Relaxed crystal structures

NaIrS2 (R-3m), relaxed in r2SCAN+rVV10:
{"group": "R-3m", "cell": {"a": 3.635, "c": 18.337}, "sites": [["Na", "3a", 0, 0, 0], ["Ir", "3b", 0, 0, 0.5], ["S", "6c", 0, 0, 0.23]]}

SrPbS2 (R-3m), relaxed in r2SCAN+rVV10:
{"group": "R-3m", "cell": {"a": 4.231, "c": 20.8}, "sites": [["Pb", "3a", 0, 0, 0], ["Sr", "3b", 0, 0, 0.5], ["S", "6c", 0, 0, 0.2492]]}

CaSnS2 (R-3m), relaxed in r2SCAN:
{"group": "R-3m", "cell": {"a": 4.075, "c": 20.242}, "sites": [["Sn", "3a", 0, 0, 0], ["Ca", "3b", 0, 0, 0.5], ["S", "6c", 0, 0, 0.2465]]}

AuScS2 (R-3m), relaxed in r2SCAN+rVV10:
{"group": "R-3m", "cell": {"a": 3.758, "c": 21.939}, "sites": [["Au", "3a", 0, 0, 0], ["Sc", "3b", 0, 0, 0.5], ["S", "6c", 0, 0, 0.1041]]}

NaYTe2 (R-3m), relaxed in r2SCAN:
{"group": "R-3m", "cell": {"a": 4.427, "c": 22.471}, "sites": [["Na", "3a", 0, 0, 0], ["Y", "3b", 0, 0, 0.5], ["Te", "6c", 0, 0, 0.2445]]}

RbIrS2 (R-3m), relaxed in r2SCAN:
{"group": "R-3m", "cell": {"a": 3.729, "c": 21.006}, "sites": [["Rb", "3a", 0, 0, 0], ["Ir", "3b", 0, 0, 0.5], ["S", "6c", 0, 0, 0.2193]]}

CaPbS2 (R-3m), relaxed in r2SCAN+rVV10:
{"group": "R-3m", "cell": {"a": 4.097, "c": 20.383}, "sites": [["Pb", "3a", 0, 0, 0], ["Ca", "3b", 0, 0, 0.5], ["S", "6c", 0, 0, 0.2446]]}

SrPbS2 (P4/mmm), relaxed in r2SCAN+rVV10:
{"group": "P4/mmm", "cell": {"a": 4.228, "c": 5.974}, "sites": [["Pb", "1a", 0, 0, 0], ["Sr", "1d", 0.5, 0.5, 0.5], ["S", "1c", 0.5, 0.5, 0], ["S", "1b", 0, 0, 0.5]]}

SrPbS2 (I41/amd), relaxed in r2SCAN+rVV10:
{"group": "I4_1/amd", "origin": 1, "cell": {"a": 5.975, "c": 11.988}, "sites": [["Pb", "4a", 0, 0, 0], ["Sr", "4b", 0, 0, 0.5], ["S", "8e", 0, 0, 0.2507]]}
